Relaxed structures from a DFT study of the aqueous cleavage of the Hf-O bond of Hf(OH)3-OHf(OH)3 (a cluster model of HfO2) by water (helped by NH3); 3 further explicit waters, hydrolysis

They can include metastable forms and fragments. Learned potentials proposed many of the starting structures.

The reactants' complex (17 H, 2 Hf, 1 N and 11 O atoms, singlet), relaxed in B3LYP-D4 in a continuum of water:
31
pbc="F F F"
O 0.351 -2.26 -3.355
Hf -0.266 -1.053 -1.836
O 0.72 0.845 -2.659
O -1.129 -2.498 -0.645
O -0.861 0.315 -0.224
Hf 0.038 1.803 1.1
O 1.779 0.292 1.162
O 1.624 -1.185 -0.907
O 0.986 2.424 -0.678
O -1.914 -0.454 -2.907
N -0.607 -2.073 2.042
O -1.481 3.138 0.971
O -0.81 0.601 2.594
O 1.193 2.912 2.356
H -0.133 -2.388 -4.182
H 0.869 1.53 -1.901
H -1.098 -3.428 -0.91
H 1.831 -0.261 1.955
H 2.417 -1.011 -1.433
H 1.837 2.882 -0.637
H -1.239 -2.624 2.631
H -2.289 0.437 -2.886
H 1.757 -0.344 0.353
H 0.355 -2.371 2.233
H -0.825 -2.25 1.024
H -1.782 0.149 0.031
H -0.704 -1.041 2.275
H 0.199 1.299 -3.339
H -0.637 0.816 3.521
H -2.241 3.154 1.567
H 2.062 2.645 2.683

The products' complex (17 H, 2 Hf, 1 N and 11 O atoms, singlet), relaxed in B3LYP-D4 in a continuum of water:
31
pbc="F F F"
O 0.129 0.832 3.879
Hf 0.028 -0.576 2.388
O 1.859 0.563 1.578
O -1.758 -1.408 2.889
O 0.17 -1.472 0.541
Hf 0.721 0.826 -2.198
O -0.981 1.563 -1.267
O -1.159 1.031 1.254
O 1.775 1.822 -0.677
O 1.177 -1.916 3.4
N -1.991 -1.62 -1.087
O 1.815 -0.826 -1.672
O 1.454 1.886 -3.734
O -0.614 -0.426 -3.197
H 0.605 1.672 3.867
H 2.294 1.155 2.211
H -2.608 -1.022 2.638
H -1.83 1.399 -1.701
H -1.092 1.236 0.259
H 1.55 2.746 -0.498
H -1.207 -1.615 -0.365
H 1.468 -2.745 2.996
H -1.293 1.876 1.708
H -1.588 -1.216 -1.972
H -2.328 -2.573 -1.251
H 0.834 -1.305 -0.16
H -2.771 -1.04 -0.764
H 1.826 1.067 0.689
H 1.062 1.869 -4.618
H 2.712 -0.687 -1.337
H -0.26 -1.095 -3.801
